Relaxed structures: amorphous Si66Ta27Ti7 oxide

A learned potential made each cell by melting and quenching, and set its density. DFT then relaxed only the atoms.

A cell of the glass (O53Si17Ta6Ti2), relaxed in r2SCAN:
78
Lattice="10.6997 0 0 0 10.6997 0 0 0 10.6997" pbc="T T T"
O 5.852 2.93 0.067
O 8.566 6.484 0.12
O 1.116 2.12 0.223
O 3.317 3.46 0.231
Si 7.162 2.027 0.327
O 6.713 0.464 0.393
O 0.791 8.048 0.36
O 1.121 5.238 0.532
O 3.373 7.488 0.506
Si 7.93 7.786 0.884
Ti 10.615 9.489 0.92
Ta 1.705 3.599 1.32
Ti 1.929 6.712 1.276
O 9.014 8.865 1.446
O 7.935 2.401 1.711
O 10.502 3.494 2.013
O 7.147 7.168 2.149
O 2.988 5.241 2.207
O 0.738 10.298 2.303
O 1.398 7.303 2.926
O 5.597 5.236 3.011
O 2.167 2.986 3.141
Ta 8.991 3.216 3.109
O 8.226 4.926 3.185
Si 7.007 6 3.229
Si 4.069 5.609 3.375
O 3.933 7.233 3.583
Si 1.031 10.177 3.908
Si 2.464 7.745 4.082
O 2.395 9.342 4.193
O 7.979 2.266 4.514
O 10.388 3.034 4.504
O 10.454 9.4 4.54
O 1.213 0.872 4.641
O 7.062 6.711 4.688
O 3.699 4.966 4.824
Ta 1.5 2.752 4.878
O 2.152 7.013 5.496
O 1.39 4.475 5.818
Si 2.606 5.506 5.941
Si 8.061 1.601 5.987
Si 9.742 9.674 5.963
O 9.244 0.495 6.07
O 8.526 8.644 6.131
O 6.656 0.844 6.302
O 2.745 2.237 6.36
Ta 7.002 7.479 6.373
O 5.861 8.981 6.482
O 5.723 6.195 7.017
O 0.189 9.437 7.117
O 8.371 2.692 7.163
Si 5.812 10.478 7.166
O 4.281 0.263 7.279
O 3.229 5.575 7.429
Si 3.351 1.542 7.681
O 8.119 6.668 7.756
Si 4.61 5.991 8.17
O 0.421 6.764 8.451
O 10.482 2.06 8.628
O 4.285 2.502 8.61
Si 9.076 2.865 8.613
O 6.517 10.298 8.622
O 2.153 1.022 8.655
Ta 0.55 8.645 8.768
O 9.348 4.445 8.916
O 4.579 7.442 8.884
Ta 9.337 6.35 9.081
O 2.418 8.822 9.089
O 4.939 4.901 9.313
O 9.491 8.398 9.394
Si 0.86 1.302 9.559
O 8.166 2.231 9.78
Si 4.569 3.433 9.911
Si 3.742 8.369 9.899
O 0.286 10.493 9.993
Si 6.196 9.945 10.172
O 4.599 9.682 10.312
O 6.902 8.564 10.622

A cell of the glass (O56Si17Ta8Ti), relaxed in r2SCAN:
82
Lattice="10.8947 0 0 0 10.8947 0 0 0 10.8947" pbc="T T T"
O 7.953 9.074 0.045
O 2.356 4.141 0.138
Ti 6.46 3.622 0.19
Si 0.819 4.609 0.233
O 2.701 1.512 0.39
O 3.935 9.424 0.405
O 0.636 6.175 0.627
Si 10.03 6.813 0.62
O 4.782 3.15 0.715
O 9.035 5.627 1.064
O 10.84 3.687 1.216
O 3.273 6.99 1.16
Ta 3.364 0.054 1.428
O 9.822 8.102 1.59
Si 8.396 8.907 1.611
O 7.088 4.015 1.806
Ta 9.016 3.875 1.915
O 8.529 10.351 2.328
O 7.291 7.993 2.366
O 2.078 10.452 2.445
O 4.69 0.909 2.51
O 9.044 2.073 2.529
Si 3.192 6.788 2.762
Si 8.556 0.756 3.302
O 3.062 5.238 3.268
O 4.689 7.19 3.368
O 5.858 9.768 3.407
O 2.008 7.62 3.462
O 9.18 4.7 3.676
Si 5.584 0.423 3.764
O 7.049 1.09 3.86
Ta 6.213 8.044 3.97
O 9.558 0.552 4.531
O 7.788 7.312 4.818
Si 3.099 4.954 4.886
O 10.514 6.893 4.97
O 4.737 0.42 5.134
O 2.471 3.466 5.119
Ta 8.951 5.87 5.129
O 0.311 9.496 5.123
Ta 1.336 7.847 5.298
O 1.146 1.125 5.399
O 4.657 4.987 5.387
O 2.936 9.076 5.443
Si 10.768 0.089 5.487
O 2.258 6.098 5.648
O 5.59 8.649 5.807
O 7.318 5.016 5.9
Si 1.985 2.298 6.115
Ta 4.295 9.882 6.374
Si 5.838 4.797 6.476
O 9.813 5.259 6.835
O 3.26 1.749 6.947
O 5.753 3.211 6.913
O 10.142 0.229 6.991
O 0.898 2.991 7.166
O 1.227 8.015 7.267
O 5.355 0.173 7.724
O 5.512 5.758 7.753
Ta 4.917 1.934 7.97
Ta 10.437 3.97 7.951
O 3.127 9.698 7.968
O 8.917 2.966 8.273
O 8.924 9.243 8.447
Si 1.766 8.949 8.475
Si 9.964 10.488 8.459
O 0.551 9.992 8.944
O 7.152 7.398 9.004
Si 5.894 6.4 9.195
O 3.853 2.757 9.296
O 9.193 0.717 9.414
O 6.611 2.095 9.36
Si 8.259 2.05 9.487
O 0.196 4.498 9.591
Si 8.386 8.246 9.598
O 4.672 7.237 9.843
O 2.191 8.109 9.821
O 9.617 7.261 10.003
O 6.308 5.149 10.153
Si 3.514 7.933 10.749
Si 3.388 2.912 10.843
O 8.366 2.912 10.869

A cell of the glass (O53Si17Ta6Ti2), relaxed in r2SCAN:
78
Lattice="10.6997 0 0 0 10.6997 0 0 0 10.6997" pbc="T T T"
O 10.086 5.456 0.517
O 9.139 9.247 0.543
O 6.37 2.337 0.559
Si 2.398 2.932 0.729
O 6.091 5.205 0.853
O 7.189 7.558 0.858
O 10.311 0.846 1.163
O 1.115 3.777 1.195
O 3.779 3.604 1.252
O 2.203 1.504 1.445
Ti 5.523 3.642 1.574
Si 8.038 8.714 1.592
Si 0.03 4.755 1.85
O 7.082 9.98 1.993
Ta 0.801 0.802 2.632
O 9.477 4.042 2.588
O 8.771 8.178 2.949
O 0.785 5.624 2.983
O 7.753 1.669 3.058
Si 6.776 0.347 3.157
O 5.179 0.723 3.2
O 2.276 10.337 3.267
O 5.574 3.571 3.425
O 10.234 10.292 3.454
O 0.148 2.182 3.655
Ta 8.93 2.831 3.942
O 4.553 8.739 3.853
Si 9.789 8.869 4.037
Ta 3.882 10.466 4.221
O 0.456 8.06 4.263
Ti 1.371 6.551 4.46
O 7.759 4.206 4.564
O 3.107 6.833 4.601
O 7.098 10.47 4.61
Si 6.154 4.159 4.836
O 5.516 5.641 4.988
O 2.984 1.113 5.322
Ta 4.868 7.383 5.279
O 6.68 7.981 5.385
O 9.058 9.028 5.488
Si 7.486 9.339 5.692
O 9.03 2.299 5.765
O 4.536 9.795 6.051
O 5.916 3.302 6.22
O 1.065 6.244 6.249
O 0.781 2.378 6.338
Si 2.179 1.621 6.627
Si 10.034 2.213 7.049
O 4.532 7.236 7.133
O 6.966 9.933 7.111
O 3.029 2.82 7.254
Si 5.379 10.287 7.375
O 10.009 0.63 7.512
O 1.879 0.36 7.63
O 5.186 1.168 7.631
Si 5.706 2.717 7.74
O 0.65 8.714 7.7
Ta 1.363 6.855 7.991
O 9.787 3.435 8.14
Si 0.491 10.304 8.076
O 2.442 5.205 8.372
O 7.064 2.585 8.639
O 4.785 3.74 8.642
Si 3.141 3.768 8.553
O 4.884 9.385 8.628
Si 4.401 7.828 8.666
O 10.548 6.148 8.775
O 2.827 7.71 8.997
Ta 9.354 4.814 9.578
O 7.752 5.808 9.57
O 5.372 7.007 9.682
O 0.145 10.361 9.66
O 2.474 2.965 9.81
O 8.334 0.788 10.126
Si 7.57 2.222 10.153
O 8.673 3.34 10.566
Si 6.578 6.414 10.585
Si 9.635 10.679 10.675

A cell of the glass (O56Si16Ta8Ti2), relaxed in r2SCAN:
82
Lattice="10.8699 0 0 0 10.8699 0 0 0 10.8699" pbc="T T T"
O 10.67 8.069 0.175
O 4.494 9.324 0.188
Si 6.357 1.28 0.333
Si 4.22 7.773 0.537
O 7.899 8.585 0.594
Si 1.303 8.672 0.582
Si 9.396 0.797 0.723
O 2.596 7.645 0.744
O 7.864 1.259 0.847
O 9.179 4.42 0.856
O 5.543 7.423 1.505
O 2.763 3.1 1.581
O 5.506 0.872 1.677
Si 7.134 7.733 1.752
O 8.131 6.494 1.882
O 1.157 9.174 2.12
O 9.823 0.371 2.245
Si 8.619 5.024 2.301
O 0.897 1.82 2.946
O 7.292 4.452 3.057
O 7.209 8.458 3.238
O 9.847 4.994 3.365
Si 10.731 0.736 3.529
O 3.368 0.968 3.501
Ta 5.186 1.226 3.466
Ta 2.397 2.784 3.522
O 3.268 8.085 3.521
O 4.551 3.093 3.813
O 1.584 4.554 3.773
O 0.493 7.018 3.922
Ta 1.485 8.613 3.959
O 7.004 2.03 4.098
Ti 5.911 4.322 4.308
Si 0.281 5.403 4.25
O 4.753 5.779 4.41
O 0.554 10.37 4.365
O 5.641 10.639 4.564
O 9.855 1.634 4.651
O 8.217 10.672 4.708
Si 8.239 1.398 4.949
Ta 6.958 9.286 4.886
Ta 3.931 7.292 5.24
O 1.947 2.337 5.371
O 5.373 8.356 5.538
O 2.223 8.126 5.714
O 0.099 5.172 5.85
O 6.287 4.044 5.99
O 8.009 1.769 6.52
O 7.888 8.773 6.472
Ti 0.825 1.585 6.667
O 8.614 4.568 6.808
Si 9.972 5.378 7.141
O 4.155 6.566 7.095
O 9.654 6.976 7.063
O 0.058 2.735 7.546
Ta 7.398 3.258 7.492
Si 8.415 7.799 7.669
O 1.43 0.444 8.014
O 7.179 6.808 7.999
O 5.727 2.577 8.246
Ta 5.351 6.762 8.505
O 10.332 5.066 8.709
O 5.478 8.73 8.703
O 5.784 4.897 9.028
O 8.891 8.51 9.033
O 3.725 10.716 8.984
O 8.436 3.205 9.094
Si 2.189 0.168 9.426
Si 5.182 3.455 9.514
Si 4.98 9.957 9.644
O 3.615 3.544 9.892
O 6.118 0.188 10.033
Ta 10.034 3.758 10.147
O 4.425 6.782 10.148
O 1.623 9.779 10.306
O 2.183 1.441 10.426
O 1.053 3.844 10.519
Si 9.274 8.815 10.571
O 9.568 10.389 10.648
O 5.912 2.78 10.813
O 10.184 1.981 10.856
Si 2.404 2.99 10.863

A cell of the glass (O53Si17Ta6Ti2), relaxed in r2SCAN:
78
Lattice="10.6997 0 0 0 10.6997 0 0 0 10.6997" pbc="T T T"
O 1.554 9.282 0.038
O 3.285 1.301 0.219
Si 4.754 1.953 0.201
O 0.208 3.415 0.292
O 7.887 1.553 0.421
O 6.176 7.85 0.872
O 0.238 7.448 1.123
Si 7.203 9.103 1.072
O 5.478 2.121 1.661
O 8.542 8.53 1.742
O 3.804 9.92 1.79
Si 10.583 3.146 1.909
O 8.995 3.029 2.145
O 6.946 10.34 2.147
Ta 7.666 1.659 2.368
O 0.689 1.876 2.505
Si 10.637 7.541 2.707
O 0.429 4.335 2.849
O 9.464 6.414 3.132
O 5.323 4.879 3.176
Ti 8.699 9.573 3.3
O 8.92 0.674 3.356
Ti 4.889 2.496 3.432
O 3.053 2.728 3.357
O 10.426 8.994 3.368
Si 3.69 10.293 3.352
O 2.239 0.22 3.73
Si 1.776 1.776 3.72
O 1.057 6.711 3.653
O 6.76 2.505 3.777
Si 10.645 5.514 3.818
O 4.745 0.748 3.857
O 3.969 8.954 4.199
O 7.783 8.923 4.742
Ta 5.549 5.272 4.873
O 1.236 2.187 5.23
O 10.225 4.996 5.316
O 4.759 3.594 5.403
O 7.325 5.135 5.401
O 4.698 6.852 5.513
Si 4.325 8.446 5.678
O 7.465 0.451 6.074
Si 7.201 9.549 6.107
O 5.626 9.212 6.264
Ta 8.871 4.76 6.602
O 8.252 2.955 6.707
O 3.08 8.71 6.668
O 1.409 0.163 6.832
Si 1.679 1.763 6.755
O 3.263 2.118 6.929
Si 4.577 3.008 6.93
Si 7.375 1.657 7.132
O 5.835 2.108 7.292
O 7.981 8.954 7.395
O 8.369 6.37 7.452
Si 2.136 9.63 7.623
O 4.596 4.371 7.832
O 1.004 2.596 7.997
O 9.936 4.442 8.175
O 1.059 8.609 8.311
Si 8.037 7.674 8.364
O 7.847 1.083 8.564
O 3.002 10.409 8.737
O 6.593 7.399 9.029
Ta 0.732 4.045 9.288
Si 4.194 4.591 9.412
O 9.256 7.869 9.444
O 2.604 4.316 9.459
O 0.764 6.027 9.541
Ta 0.374 7.788 9.939
Si 7.224 0.658 9.981
O 5.603 0.865 10.03
O 4.678 6.002 10.021
O 4.305 8.572 10.023
O 4.891 3.411 10.242
Si 5.44 7.441 10.169
O 7.439 9.781 10.302
Ta 3.211 10.032 10.617

A cell of the glass (O56Si17Ta8Ti), relaxed in r2SCAN:
82
Lattice="10.8947 0 0 0 10.8947 0 0 0 10.8947" pbc="T T T"
Ti 10.614 8.355 0.029
O 8.684 1.738 0.138
O 0.855 6.814 0.134
O 2.947 9.841 0.146
O 5.32 10.735 0.531
Ta 6.891 0.905 0.551
Ta 8.382 5.515 0.565
O 9.136 7.166 0.59
O 4.807 4.204 0.736
Si 2.243 6.495 0.845
O 0.507 2.601 0.984
O 9.727 4.456 1.311
O 0.625 9.306 1.261
Si 2.223 9.303 1.503
O 6.379 2.315 1.727
O 7.044 4.922 1.779
O 2.111 5.163 1.774
O 2.718 7.767 1.755
Si 5.843 3.827 1.905
O 7.509 10.646 1.939
Ta 1.543 3.485 2.38
O 2.983 2.553 2.527
O 2.515 10.222 2.797
O 5.327 4.111 3.428
O 7.664 8.397 3.43
Si 7.236 9.969 3.386
O 5.666 10.08 3.811
O 0.947 3.848 4.177
O 7.943 5.824 4.415
Si 2.114 10.259 4.36
O 9.882 7.658 4.483
O 8.031 10.866 4.484
Si 8.293 7.421 4.584
O 1.05 0.542 4.737
O 1.408 8.845 4.737
Ta 6.4 4.721 4.842
O 7.497 3.014 4.933
O 1.156 6.302 5.103
O 3.468 10.592 5.195
O 5.548 6.418 5.267
Si 0.399 7.707 5.282
Si 5.042 10.263 5.301
Si 1.321 4.75 5.478
Ta 7.866 1.399 5.763
O 2.87 4.465 5.94
O 9.743 1.368 6.003
O 7.587 7.843 6.008
O 5.954 0.462 6.131
O 5.137 8.889 6.144
Si 0.388 0.864 6.187
Si 6.002 7.556 6.323
O 5.619 4.175 6.443
O 0.355 4.409 6.759
O 10.874 7.952 6.819
O 1.21 2.002 6.966
O 0.529 10.457 7.119
Ta 3.94 3.897 7.444
O 7.478 1.733 7.577
O 4.368 2.114 7.602
Si 10.684 9.209 7.816
Si 0.879 3.315 7.853
O 5.745 7.067 7.855
O 9.125 9.7 7.989
Ta 5.81 1.12 8.389
O 2.284 3.813 8.463
O 4.523 10.686 8.93
O 4.701 4.655 8.978
O 10.75 2.984 9.063
O 0.365 8.758 9.238
O 7.543 8.164 9.339
Si 6.093 7.519 9.37
Si 8.303 9.602 9.389
O 7.19 10.783 9.536
O 5.982 2.037 9.955
O 8.643 4.439 9.971
O 4.994 8.449 10.069
Si 4.731 5.286 10.45
O 6.148 6.189 10.373
Si 4.403 9.926 10.362
O 3.434 6.191 10.664
O 9.243 9.647 10.662
Ta 9.917 3.069 10.768
